Relaxed structures from a DFT study of a Si vacancy near the interface of HfO2/SiO2 on Si0.75Ge0.25(001) strained to Si

They can include metastable forms and reference structures, such as a clean host or a free molecule. Learned potentials proposed many of the starting structures, and made any amorphous part.

A periodic cell (Ge22H4Hf33O130Si99, charge -4), relaxed in r2SCAN:
288
Lattice="10.8885 0 0 0 10.8885 0 1.0626 -0.3853 38.1647" pbc="T T T"
O 2.819 2.78 0.13
O 8.28 8.146 0.15
Si 9.449 9.279 0.214
Si 4.027 3.876 0.257
Si 1.972 7.068 0.3
Si 4.046 9.404 0.315
Si 1.569 1.765 0.378
Si 7.167 6.995 0.414
Si 7.473 1.803 0.505
Si 9.115 3.574 0.517
Si 0.216 8.144 1.513
Ge 2.801 0.066 1.577
Si 5.652 2.779 1.633
Si 8.488 0.057 1.658
Ge 8.268 5.4 1.746
Si 3.038 5.521 1.66
Ge 5.562 8.19 1.663
Ge 10.924 2.766 1.809
Si 4.269 1.384 2.97
Ge 1.532 4.225 3.031
Si 9.778 6.798 2.979
Si 1.489 9.524 2.994
Ge 6.996 9.622 3.001
Si 4.305 6.811 3.137
Si 9.732 1.298 3.207
Si 6.889 4.097 3.156
Si 5.585 0.048 4.405
Ge 2.905 2.743 4.389
Si 2.881 8.203 4.396
Ge 8.377 8.162 4.377
Si 0.227 -0.043 4.495
Si 8.31 2.719 4.459
Si 0.168 5.52 4.462
Si 5.622 5.471 4.538
Si 1.555 1.37 5.831
Si 6.941 1.374 5.79
Si 4.235 4.105 5.817
Si 9.7 4.105 5.807
Si 1.538 6.859 5.786
Si 4.256 9.548 5.797
Si 9.712 9.524 5.805
Si 7.014 6.827 5.851
Si 2.934 0.043 7.194
Ge 8.321 0.002 7.17
Ge 5.576 2.716 7.191
Si 11.064 2.74 7.184
Ge 2.88 5.481 7.189
Si 8.374 5.472 7.211
Si 5.629 8.191 7.192
Ge 11.041 8.153 7.202
Si 4.251 1.357 8.632
Si 9.692 1.388 8.553
Si 1.52 4.101 8.574
Ge 6.963 4.117 8.59
Si 4.299 6.809 8.579
Si 9.699 6.806 8.633
Si 6.975 9.526 8.597
Ge 1.541 9.571 8.579
Si 10.995 0.019 9.93
Si 2.916 2.796 9.946
Si 5.669 0.023 9.974
Ge 8.316 2.692 10.006
Si 11.074 5.442 9.97
Si 5.594 5.458 10.005
Ge 2.943 8.17 9.982
Si 8.319 8.17 9.986
Si 1.498 1.402 11.175
Si 9.638 4.171 11.305
Si 7.018 6.754 11.349
Si 4.357 9.536 11.33
Si 4.323 4.039 11.428
Si 1.552 6.799 11.353
Si 9.646 9.578 11.369
Si 6.897 1.381 11.466
Ge 2.936 0.113 12.528
Ge 10.949 2.674 12.562
Si 2.969 5.491 12.724
Si 11.06 8.202 12.656
Si 8.279 0.018 12.834
Ge 5.683 8.116 12.773
Si 5.804 2.883 12.932
Ge 8.167 5.272 12.852
Si 1.584 9.608 13.847
Ge 1.463 4.087 13.892
Si 4.294 1.38 14.025
Si 9.67 6.875 13.957
Si 9.513 1.543 14.137
Si 4.398 6.683 14.224
Ge 6.995 9.499 14.372
Si 2.599 2.512 15.18
Si 10.794 5.289 15.191
Si 0.424 0.261 15.269
Si 8.196 3.497 15.28
Si 3.255 8.668 15.282
Si 4.985 10.412 15.352
Si 6.293 5.309 15.466
Si 8.273 7.804 15.62
O 1.517 1.396 15.723
O 9.581 4.307 15.772
O 7.166 6.641 15.895
H 0.677 5.872 16.312
O 3.025 3.369 16.503
O 7.829 2.53 16.595
O 11.131 10.237 16.638
O 2.422 8.587 16.735
H 5.191 -0.09 16.781
O 5.429 5.053 16.855
O 8.892 8.075 17.14
Si 1.248 9.347 17.573
Si 2.562 3.434 18.044
Si 7.818 2.677 18.201
O 1.032 4.003 18.184
O 10.002 5.919 18.22
O 11.224 8.257 18.346
Si 5.34 4.548 18.367
Si 9.787 7.514 18.378
O 2.662 1.937 18.618
O 6.374 3.319 18.596
O 9.209 3.446 18.608
O 3.772 4.277 18.749
O 1.975 10.281 18.671
Si 10.47 4.474 18.799
O 7.744 1.27 18.978
Si 2.068 0.76 19.521
O 5.927 5.608 19.456
O 9.089 7.793 19.844
O 0.566 1.248 19.941
O 6.77 9.971 20.08
Si 7.64 0.435 20.359
O 10.712 4.647 20.377
O 9.216 0.13 20.706
O 2.982 0.546 20.826
Si 6.392 5.136 20.951
Si 10.496 0.965 21.193
O 7.827 4.443 21.192
Hf 6.016 8.712 21.395
O 5.264 4.107 21.542
Si 9.217 7.955 21.46
O 4.147 8.112 21.574
O 7.09 1.161 21.693
O 6.415 6.575 21.705
O 3.193 5.7 21.756
O 10.095 2.332 22.041
Hf 9.691 4.387 21.985
O 10.321 8.93 21.979
O 2.808 3.113 22.19
O 9.34 6.497 22.223
O 1.62 7.748 22.237
O 7.853 8.48 22.239
Si 3.853 4.325 22.269
O 11.333 0.272 22.404
Si 3.09 7.193 22.371
Hf 3.074 1.02 22.727
O 5.474 10.112 22.699
O 11.276 4.744 23.268
Hf 0.824 9.219 23.321
O 2.762 9.972 23.44
Hf 7.59 6.595 23.524
Hf 6.592 0.789 23.608
O 4.794 1.747 23.595
O 1.672 1.795 23.912
O 3.847 4.52 23.935
O 6.459 4.938 23.953
O 3.48 7.217 24.019
Hf 10.494 1.524 24.097
O 8.45 1.93 24.125
O 8.859 4.812 24.101
O 5.932 7.575 24.24
Hf 1.861 3.811 24.305
Hf 4.536 9.217 24.403
Hf 10.45 5.998 24.84
O 11.528 7.816 24.822
O 8.822 7.406 24.906
O 10.77 10.605 24.867
O 6.41 10.09 24.979
Hf 5.036 5.871 25.109
Hf 7.478 3.552 25.168
O 3.971 0.151 25.43
O 11.013 3.008 25.401
O 6.51 1.685 25.542
O 1.417 5.452 25.529
Hf 4.496 2.174 25.83
O 2.69 3.032 26.033
O 5.553 3.969 26.09
Hf 2.145 7.257 26.219
O 3.696 8.604 26.17
O 6.777 6.193 26.415
O 3.74 5.945 26.626
O 9.917 5.921 26.739
O 8.759 9.702 26.667
Hf 8.444 7.569 26.932
Hf 10.635 10.392 26.943
Hf 6.797 10.494 26.916
O 1.62 0.732 27.141
O 7.979 3.699 27.058
O 1.371 9.077 27.113
O 10.008 1.406 27.199
Hf 3.263 10.343 27.206
Hf 1 2.629 27.317
O 4.545 1.291 27.616
O 6.886 8.595 27.747
Hf 6.552 4.981 28.05
O 1.924 6.819 28.236
O 10.081 7.849 28.202
O 7.227 1.096 28.261
O 10.393 3.831 28.374
Hf 8.858 2.422 28.486
O 2.248 3.762 28.494
O 4.927 3.869 28.737
Hf 3.463 5.442 28.666
O 8.129 6.073 28.72
Hf 10.055 5.786 28.888
O 5.2 6.548 28.902
O 10.658 10.284 29.036
Hf 0.89 8.471 29.175
O 2.883 9.613 29.178
Hf 5.566 1.899 29.329
Hf 5.601 8.581 29.303
O 7.291 3.404 29.544
O 0.901 1.852 29.584
O 5.412 -0.188 29.977
O 3.697 1.587 30.147
O 11.114 6.884 30.32
O 9.224 1.813 30.41
Hf 2.317 2.999 30.377
O 7.217 8.393 30.399
O 2.875 5.142 30.548
Hf 10.866 0.459 30.743
Hf 3.622 10.451 30.803
O 9.53 4.616 30.933
O 4.463 8.58 31.132
O 0.865 9.35 31.084
O 5.827 2.551 31.433
Hf 7.897 3.223 31.512
O 1.895 0.843 31.834
O 1.041 3.723 31.867
Si 7.611 8.47 31.942
Si 10.547 4.505 32.167
O 7.082 4.924 32.232
O 9.09 7.906 32.198
O 3.468 3.42 32.271
Hf 11.072 7.863 32.277
O 2.362 7.238 32.419
O 9.852 0.097 32.466
O 7.404 9.985 32.477
Hf 2.48 5.219 32.607
Si 4.797 2.63 32.683
O 7.797 1.731 32.817
O 11.166 5.831 32.842
O 6.494 7.597 32.843
O 3.18 9.855 32.968
Si 8.372 0.254 33.079
O 4.207 1.15 33.079
O 4.716 5.954 33.088
Hf 4.052 7.969 33.062
Si 2.698 0.487 33.213
Si 6.368 5.965 33.2
O 9.757 3.579 33.279
O 5.404 3.329 34.039
O 11.119 8.725 34.088
O 1.88 0.801 34.536
O 2.419 5.203 34.585
O 7.154 5.872 34.644
O 8.22 0.068 34.715
Si 9.948 3.442 34.921
O 3.421 7.619 34.984
O 11.477 2.913 35.292
O 9.23 7.467 35.422
O 8.767 2.502 35.474
O 3.456 2.556 35.546
O 9.583 4.913 35.478
Si 10.73 8.138 35.52
Si 1.922 1.987 35.64
Si 5.083 2.809 35.554
Si 8.438 6.071 35.62
Si 2.439 6.469 35.584
Si 7.773 1.236 35.727
O 6.161 1.575 35.705
O 11.813 6.997 35.89
O 5.419 3.795 36.819
O 10.778 9.209 36.784
O 1.823 1.286 37.101
O 2.825 5.879 37.068
O 7.805 6.011 37.122
O 8.088 0.753 37.234
H 5.765 9.594 37.276
H 10.692 3.629 37.375
O 3.995 7.925 38.003

A periodic cell (Ge22H4Hf33O130Si99, charge -3, net moment 1 μB), relaxed in r2SCAN:
288
Lattice="10.8885 0 0 0 10.8885 0 1.0626 -0.3853 38.1647" pbc="T T T"
O 2.796 2.74 0.095
O 8.258 8.112 0.136
Si 9.432 9.24 0.223
Si 4.006 3.832 0.252
Si 1.951 7.027 0.309
Si 4.017 9.363 0.32
Si 1.551 1.72 0.351
Si 7.157 6.953 0.42
Si 7.452 1.766 0.507
Si 9.087 3.537 0.515
Si 0.189 8.097 1.521
Ge 2.769 0.026 1.577
Si 5.622 2.73 1.632
Si 8.455 0.013 1.661
Si 3.011 5.472 1.661
Ge 5.534 8.141 1.658
Ge 10.9 2.715 1.789
Ge 8.243 5.356 1.758
Si 4.233 1.343 2.974
Ge 1.496 4.177 3.027
Si 9.746 6.757 2.991
Si 1.454 9.485 3
Ge 6.96 9.578 3.003
Si 4.27 6.769 3.14
Si 9.7 1.26 3.204
Si 6.853 4.052 3.159
Si 5.545 0.002 4.41
Ge 2.865 2.7 4.393
Ge 8.335 8.118 4.385
Si 2.842 8.161 4.403
Si 8.272 2.673 4.465
Si 5.579 5.424 4.541
Si 0.132 5.471 4.466
Si 0.183 10.803 4.5
Si 1.51 1.331 5.835
Si 6.899 1.325 5.8
Si 4.19 4.061 5.826
Si 9.654 4.066 5.814
Si 1.494 6.815 5.794
Si 4.211 9.509 5.806
Si 9.665 9.484 5.814
Si 6.963 6.784 5.855
Ge 8.268 -0.053 7.19
Si 2.884 0.005 7.2
Ge 5.53 2.67 7.201
Si 11.014 2.697 7.19
Ge 2.832 5.436 7.2
Si 8.317 5.429 7.217
Si 5.578 8.145 7.202
Ge 10.987 8.107 7.211
Si 4.197 1.318 8.644
Si 9.637 1.348 8.557
Si 1.461 4.064 8.586
Ge 6.911 4.075 8.603
Si 4.245 6.768 8.591
Si 9.626 6.771 8.643
Ge 1.484 9.536 8.582
Si 6.915 9.468 8.623
Si 10.932 -0.022 9.935
Si 5.605 -0.027 9.989
Ge 8.26 2.643 10.016
Si 2.86 2.762 9.957
Si 5.537 5.415 10.019
Si 10.991 5.404 9.971
Ge 2.88 8.131 9.983
Si 8.249 8.111 10.035
Si 1.442 1.359 11.174
Si 9.578 4.12 11.322
Si 1.446 6.786 11.337
Si 4.291 9.484 11.346
Si 4.261 4.013 11.442
Si 6.944 6.676 11.415
Si 9.575 9.554 11.391
Si 6.837 1.33 11.472
Ge 2.866 0.069 12.525
Ge 10.9 2.627 12.567
Si 2.842 5.468 12.679
Si 10.985 8.191 12.679
Ge 5.606 8.078 12.811
Si 8.215 -0.01 12.871
Si 5.753 2.839 12.926
Ge 8.13 5.193 12.915
Ge 1.402 4.057 13.893
Si 1.478 9.632 13.877
Si 4.24 1.343 13.992
Si 9.598 6.852 13.977
Si 9.438 1.559 14.155
Si 4.141 6.748 14.196
Ge 6.926 9.453 14.411
O 5.011 5.591 15.016
Si 2.573 2.487 15.155
Si 10.776 5.297 15.193
Si 11.23 0.303 15.295
Si 8.206 3.507 15.315
Si 3.135 8.723 15.318
Si 4.914 10.404 15.361
O 1.474 1.409 15.738
Si 8.223 7.765 15.674
O 9.587 4.326 15.827
Si 6.333 5.189 15.916
O 7.14 6.611 16.091
H 0.695 5.902 16.279
O 3.096 3.303 16.471
O 7.952 2.468 16.617
O 11.067 10.313 16.696
H 5.107 -0.073 16.787
O 2.353 8.662 16.801
O 8.926 8.096 17.148
Si 1.206 9.461 17.634
Si 2.699 3.512 18.012
Si 7.943 2.714 18.202
O 1.171 4.098 18.181
Si 5.551 4.694 18.172
O 10.097 5.972 18.243
Si 9.808 7.558 18.397
O 3.953 4.422 18.541
O 11.197 8.387 18.458
O 6.549 3.458 18.593
O 9.353 3.456 18.616
O 1.979 10.426 18.688
O 2.791 2.083 18.758
Si 10.591 4.521 18.788
O 7.77 1.329 19.002
O 6.023 5.728 19.381
Si 2.125 0.877 19.576
O 9.037 7.784 19.845
O 0.625 1.374 19.996
O 6.797 10.023 20.108
Si 7.679 0.489 20.366
O 10.809 4.694 20.379
O 9.258 0.185 20.683
O 2.998 0.588 20.905
Si 6.438 5.206 20.87
Si 10.513 1.037 21.196
O 7.879 4.539 21.179
Si 9.226 7.993 21.44
Hf 6.06 8.763 21.417
O 5.313 4.183 21.493
O 7.153 1.206 21.714
O 6.436 6.636 21.668
O 3.262 5.749 21.798
O 10.362 8.963 21.885
Hf 9.748 4.45 21.952
O 4.209 8.205 21.996
O 10.099 2.396 22.059
O 2.878 3.145 22.221
O 9.365 6.558 22.246
Si 3.928 4.355 22.28
O 1.615 7.732 22.283
O 7.875 8.546 22.252
O 11.273 0.31 22.435
Si 3.068 7.182 22.505
O 5.479 10.232 22.672
Hf 3.157 1.042 22.805
O 11.316 4.807 23.273
Hf 0.789 9.253 23.301
O 2.703 9.982 23.424
Hf 7.602 6.596 23.492
Hf 6.631 0.831 23.61
O 4.896 1.876 23.618
O 1.687 1.834 23.893
O 3.899 4.544 23.954
O 6.491 4.957 23.971
Hf 10.511 1.551 24.086
O 8.473 1.959 24.141
O 8.889 4.838 24.096
O 3.395 7.174 24.169
O 5.916 7.573 24.211
Hf 1.887 3.848 24.295
Hf 4.518 9.195 24.279
O 11.511 7.84 24.815
Hf 10.459 6.034 24.852
O 8.778 7.43 24.917
O 10.733 10.617 24.86
O 6.349 10.116 24.96
Hf 5.064 5.891 25.135
Hf 7.532 3.572 25.16
O 3.868 0.262 25.291
O 11.041 3.053 25.389
O 6.564 1.679 25.596
O 1.418 5.479 25.568
Hf 4.533 2.211 25.791
O 2.729 3.055 26.031
O 5.608 3.993 26.108
O 3.733 8.701 26.142
Hf 2.182 7.303 26.173
O 6.751 6.249 26.452
O 3.779 5.987 26.657
O 9.872 5.969 26.739
O 8.677 9.755 26.657
Hf 8.372 7.606 26.923
Hf 10.58 10.403 26.924
Hf 6.764 10.608 26.872
O 1.575 0.762 27.049
O 1.35 9.111 27.048
O 8.025 3.733 27.051
Hf 3.176 10.427 27.098
O 10.004 1.437 27.178
Hf 1.002 2.677 27.291
O 4.647 1.181 27.542
O 6.734 8.708 27.735
Hf 6.561 4.947 28.037
O 1.961 6.872 28.226
O 10.044 7.916 28.163
O 7.272 1.136 28.284
O 10.425 3.877 28.353
Hf 8.901 2.455 28.497
O 2.279 3.768 28.479
O 4.936 3.805 28.702
Hf 3.442 5.454 28.656
O 8.098 6.132 28.702
Hf 10.027 5.827 28.867
O 5.249 6.459 28.974
O 10.655 10.318 29.017
Hf 0.876 8.498 29.136
O 2.807 9.696 29.086
Hf 5.606 1.923 29.298
O 0.942 1.854 29.532
O 7.325 3.442 29.539
Hf 5.789 8.389 29.476
O 5.441 10.531 29.778
O 3.764 1.532 30.093
O 11.093 6.918 30.279
O 9.276 1.841 30.409
Hf 2.37 2.966 30.356
O 2.897 5.122 30.539
O 7.366 8.195 30.521
Hf 10.908 0.469 30.728
Hf 3.662 10.389 30.697
O 9.555 4.628 30.904
O 4.473 8.514 31.078
O 0.892 9.347 31.058
O 5.866 2.522 31.399
Hf 7.935 3.225 31.519
O 1.958 0.835 31.765
O 1.07 3.675 31.828
Si 10.585 4.481 32.126
Si 7.701 8.395 32.081
O 3.51 3.385 32.235
O 7.093 4.92 32.222
Hf 11.152 7.852 32.288
O 9.89 0.089 32.44
O 2.398 7.213 32.408
O 9.162 7.833 32.353
O 7.464 9.945 32.459
Hf 2.515 5.181 32.603
Si 4.842 2.603 32.664
O 7.817 1.701 32.782
O 11.234 5.799 32.788
O 6.51 7.58 32.924
O 3.224 9.831 32.886
O 4.265 1.118 33.041
Si 8.414 0.239 33.068
O 4.732 5.932 33.08
Hf 4.065 7.945 33.096
Si 2.752 0.468 33.152
O 9.771 3.567 33.233
Si 6.38 5.924 33.231
O 5.43 3.312 34.018
O 11.174 8.701 34.095
O 1.917 0.771 34.466
O 2.445 5.175 34.572
O 8.253 0.047 34.694
O 7.174 5.809 34.656
Si 9.971 3.413 34.888
O 3.425 7.585 34.972
O 11.498 2.869 35.235
O 8.78 2.48 35.425
O 9.622 4.887 35.44
O 9.245 7.435 35.404
O 3.474 2.518 35.496
Si 5.099 2.778 35.538
Si 10.743 8.109 35.523
Si 1.942 1.94 35.598
Si 8.468 6.031 35.624
Si 2.443 6.427 35.592
Si 7.792 1.214 35.71
O 6.18 1.544 35.66
O 11.82 6.955 35.872
O 5.42 3.752 36.809
O 10.783 9.168 36.788
O 1.831 1.236 37.051
O 2.827 5.838 37.064
O 7.836 5.954 37.117
O 8.098 0.736 37.213
H 5.733 9.554 37.278
H 10.645 3.578 37.357
O 3.961 7.888 37.996

A periodic cell (Ge22H4Hf33O130Si99, charge -3, net moment 1 μB), relaxed in r2SCAN:
288
Lattice="10.8885 0 0 0 10.8885 0 1.0626 -0.3853 38.1647" pbc="T T T"
O 2.838 2.755 0.086
O 8.306 8.124 0.129
Si 4.045 3.852 0.244
Si 9.472 9.26 0.217
Si 1.592 1.737 0.35
Si 1.996 7.049 0.307
Si 4.068 9.38 0.311
Si 7.199 6.972 0.419
Si 7.493 1.785 0.506
Si 9.134 3.554 0.508
Si 0.238 8.125 1.515
Ge 2.821 0.045 1.569
Si 5.668 2.758 1.627
Si 8.505 0.035 1.656
Ge 8.296 5.377 1.749
Si 3.06 5.493 1.657
Ge 5.584 8.166 1.658
Ge 0.061 2.739 1.787
Si 4.287 1.364 2.967
Ge 1.55 4.197 3.024
Si 9.801 6.778 2.983
Si 1.51 9.506 2.994
Ge 7.014 9.599 3.001
Si 4.326 6.788 3.135
Si 9.754 1.279 3.198
Si 6.909 4.076 3.153
Si 5.603 0.027 4.404
Ge 2.923 2.721 4.389
Ge 8.396 8.142 4.379
Si 2.901 8.182 4.396
Si 8.331 2.697 4.457
Si 0.19 5.495 4.46
Si 5.643 5.45 4.538
Si 0.244 10.827 4.494
Si 1.572 1.351 5.832
Si 6.96 1.352 5.791
Si 4.254 4.085 5.817
Si 9.718 4.086 5.808
Si 1.558 6.837 5.787
Si 4.274 9.529 5.799
Si 9.73 9.506 5.807
Si 7.031 6.808 5.853
Si 2.951 0.025 7.196
Ge 8.337 -0.02 7.176
Ge 5.595 2.696 7.193
Si 11.082 2.722 7.186
Ge 2.9 5.46 7.193
Si 8.391 5.454 7.213
Ge 11.057 8.133 7.203
Si 5.646 8.172 7.196
Si 4.267 1.341 8.636
Si 9.708 1.371 8.555
Si 1.538 4.082 8.581
Ge 6.979 4.101 8.594
Si 4.315 6.792 8.584
Si 9.714 6.788 8.638
Si 6.989 9.505 8.606
Ge 1.555 9.554 8.581
Si 11.011 0.004 9.933
Si 5.681 0.007 9.981
Ge 8.333 2.676 10.009
Si 2.932 2.777 9.958
Si 5.606 5.438 10.012
Si 11.092 5.428 9.974
Si 8.333 8.147 9.999
Ge 2.957 8.153 9.985
Si 1.512 1.382 11.187
Si 9.664 4.148 11.308
Si 4.364 9.522 11.336
Si 4.336 4.025 11.443
Si 7.024 6.73 11.365
Si 1.565 6.786 11.36
Si 9.661 9.566 11.373
Si 6.912 1.368 11.468
Ge 2.941 0.09 12.547
Ge 10.968 2.654 12.581
Si 2.976 5.479 12.737
Si 11.075 8.194 12.661
Si 8.297 0.013 12.836
Ge 5.688 8.106 12.778
Si 5.821 2.864 12.943
Ge 8.197 5.246 12.855
Ge 1.472 4.079 13.916
Si 1.581 9.599 13.88
Si 4.301 1.37 14.034
Si 9.676 6.869 13.95
Si 9.512 1.543 14.156
Si 4.391 6.691 14.234
Ge 6.998 9.503 14.362
Si 2.611 2.499 15.199
Si 8.16 3.544 15.238
Si 10.787 5.285 15.194
Si 11.31 0.26 15.298
Si 3.255 8.677 15.32
Si 4.996 10.409 15.366
Si 6.264 5.342 15.475
Si 8.268 7.811 15.595
O 1.525 1.388 15.742
O 9.559 4.321 15.775
O 7.152 6.664 15.909
H 0.669 5.867 16.318
O 3.049 3.314 16.549
O 7.778 2.589 16.575
O 11.145 10.263 16.693
H 5.217 -0.092 16.793
O 2.439 8.621 16.794
O 5.386 5.103 16.866
O 8.907 8.092 17.109
Si 1.252 9.366 17.625
Si 2.555 3.417 18.073
Si 7.784 2.72 18.174
O 1.018 3.979 18.184
O 9.996 5.925 18.207
Si 5.303 4.593 18.369
Si 9.776 7.521 18.351
O 11.212 8.268 18.381
O 6.368 3.395 18.62
O 9.191 3.448 18.618
O 2.662 1.946 18.721
O 3.745 4.297 18.774
Si 10.457 4.476 18.776
O 1.964 10.28 18.766
O 7.665 1.304 18.943
O 5.866 5.666 19.469
Si 2.048 0.766 19.607
O 9.014 7.779 19.802
O 11.429 1.257 19.999
O 6.694 10.022 20.094
Si 7.574 0.495 20.331
O 10.705 4.674 20.359
O 9.144 0.178 20.674
Si 6.37 5.187 20.94
O 2.921 0.565 20.952
Si 10.412 1.001 21.202
O 7.816 4.525 21.204
Si 9.191 7.983 21.4
Hf 6.006 8.767 21.426
O 5.277 4.142 21.574
O 7.053 1.224 21.68
O 6.384 6.636 21.694
O 3.241 5.737 21.823
O 10.348 8.935 21.83
O 10.042 2.384 22.044
Hf 9.693 4.436 21.961
O 4.16 8.204 22.017
O 9.31 6.553 22.223
O 7.843 8.552 22.216
O 2.821 3.138 22.267
Si 3.881 4.339 22.326
O 1.569 7.7 22.307
O 11.139 0.28 22.465
Si 3.028 7.17 22.524
O 5.416 10.245 22.674
Hf 3.123 1.022 22.847
O 11.268 4.797 23.273
Hf 0.728 9.233 23.299
O 2.633 9.963 23.436
Hf 7.574 6.61 23.497
Hf 6.585 0.847 23.597
O 4.861 1.898 23.628
O 1.622 1.804 23.891
O 3.85 4.538 23.994
O 6.454 4.973 23.979
Hf 10.453 1.531 24.095
O 8.421 1.967 24.122
O 8.848 4.848 24.102
O 3.363 7.169 24.186
O 5.885 7.589 24.218
Hf 1.83 3.827 24.3
Hf 4.475 9.193 24.281
O 11.469 7.832 24.824
Hf 10.426 6.027 24.862
O 8.75 7.44 24.92
O 10.681 10.602 24.878
O 6.307 10.133 24.952
Hf 5.031 5.902 25.145
Hf 7.492 3.579 25.163
O 3.813 0.277 25.265
O 10.997 3.047 25.394
O 6.529 1.689 25.594
O 1.384 5.473 25.57
Hf 4.501 2.226 25.791
O 2.684 3.039 26.034
O 5.575 4.002 26.117
O 3.697 8.707 26.143
Hf 2.147 7.301 26.176
O 6.721 6.254 26.459
O 3.748 5.993 26.667
O 9.836 5.971 26.746
O 8.633 9.757 26.666
Hf 6.716 -0.272 26.868
Hf 8.338 7.615 26.927
Hf 10.538 10.395 26.935
O 1.317 9.11 27.048
O 1.535 0.759 27.054
O 7.995 3.736 27.051
Hf 3.141 10.434 27.09
O 9.97 1.432 27.183
Hf 0.969 2.674 27.299
O 4.625 1.171 27.53
O 6.685 8.711 27.73
Hf 6.535 4.95 28.044
O 1.927 6.869 28.229
O 10.017 7.926 28.159
O 7.242 1.142 28.284
O 10.395 3.88 28.355
Hf 8.87 2.458 28.498
O 2.254 3.77 28.481
O 4.909 3.801 28.705
Hf 3.413 5.457 28.66
O 8.07 6.14 28.709
Hf 9.999 5.832 28.87
O 5.226 6.454 28.982
O 10.628 10.318 29.029
Hf 0.853 8.502 29.136
O 2.784 9.696 29.074
Hf 5.584 1.924 29.298
O 0.924 1.857 29.536
O 7.305 3.451 29.541
Hf 5.777 8.384 29.485
O 5.417 10.523 29.769
O 3.744 1.528 30.09
O 11.066 6.926 30.279
O 9.256 1.845 30.408
Hf 2.355 2.967 30.359
O 2.877 5.123 30.544
O 7.36 8.205 30.525
Hf 10.893 0.474 30.733
Hf 3.636 10.383 30.69
O 9.545 4.63 30.907
O 4.452 8.511 31.074
O 0.892 9.351 31.058
O 5.855 2.518 31.395
Hf 7.922 3.228 31.521
O 1.947 0.84 31.769
O 1.061 3.674 31.834
Si 10.576 4.483 32.128
Si 7.696 8.404 32.085
O 3.506 3.388 32.235
O 7.086 4.924 32.226
Hf 11.148 7.855 32.288
O 9.88 0.095 32.444
O 2.392 7.212 32.41
O 9.157 7.845 32.359
O 7.454 9.954 32.466
Hf 2.507 5.181 32.61
Si 4.837 2.604 32.664
O 7.807 1.708 32.788
O 11.228 5.802 32.787
O 6.504 7.586 32.925
O 3.216 9.834 32.883
O 4.26 1.12 33.043
Si 8.404 0.246 33.074
O 4.73 5.936 33.088
Hf 4.06 7.948 33.097
Si 2.748 0.471 33.153
O 9.767 3.57 33.238
Si 6.379 5.93 33.237
O 5.436 3.313 34.012
O 11.185 8.706 34.092
O 1.923 0.776 34.473
O 2.443 5.184 34.578
O 8.253 0.055 34.7
O 7.183 5.821 34.658
Si 9.978 3.421 34.892
O 3.424 7.597 34.971
O 11.506 2.875 35.235
O 8.787 2.489 35.431
O 9.631 4.897 35.44
O 9.256 7.449 35.402
O 3.483 2.533 35.493
Si 5.11 2.789 35.537
Si 10.755 8.121 35.523
Si 1.953 1.95 35.6
Si 8.48 6.044 35.624
Si 2.448 6.437 35.597
Si 7.8 1.223 35.719
O 6.188 1.553 35.668
O 11.825 6.963 35.88
O 5.442 3.773 36.797
O 10.807 9.189 36.779
O 1.857 1.25 37.057
O 2.849 5.857 37.067
O 7.856 5.973 37.121
O 8.116 0.748 37.22
H 5.785 9.568 37.268
H 10.691 3.595 37.35
O 4.017 7.9 37.986
